Relaxed crystal structures

GdRuB2 (Pnma), relaxed in r2SCAN:
{"group": "Pnma", "cell": {"a": 5.913, "b": 5.339, "c": 6.404}, "sites": [["Gd", "4c", 0.0089, 0.25, 0.1607], ["Ru", "4c", 0.1851, 0.25, 0.6857], ["B", "8d", 0.1261, 0.5857, 0.4606]]}

ScCoB2 (Pnma), relaxed in PBE:
{"group": "Pnma", "cell": {"a": 5.525, "b": 5.064, "c": 5.801}, "sites": [["Sc", "4c", 0.0047, 0.25, 0.1625], ["Co", "4c", 0.181, 0.25, 0.6729], ["B", "8d", 0.1376, 0.5832, 0.461]]}

ScIrB2 (Pnma), relaxed in r2SCAN:
{"group": "Pnma", "cell": {"a": 5.686, "b": 5.248, "c": 6.082}, "sites": [["Sc", "4c", 0.0123, 0.25, 0.1694], ["Ir", "4c", 0.189, 0.25, 0.673], ["B", "8d", 0.1392, 0.5885, 0.4693]]}

ScPtB2 (Pnma), relaxed in r2SCAN:
{"group": "Pnma", "cell": {"a": 6.108, "b": 5.235, "c": 5.929}, "sites": [["Sc", "4c", 0.0431, 0.25, 0.175], ["Pt", "4c", 0.2084, 0.25, 0.6682], ["B", "8d", 0.1259, 0.5883, 0.468]]}
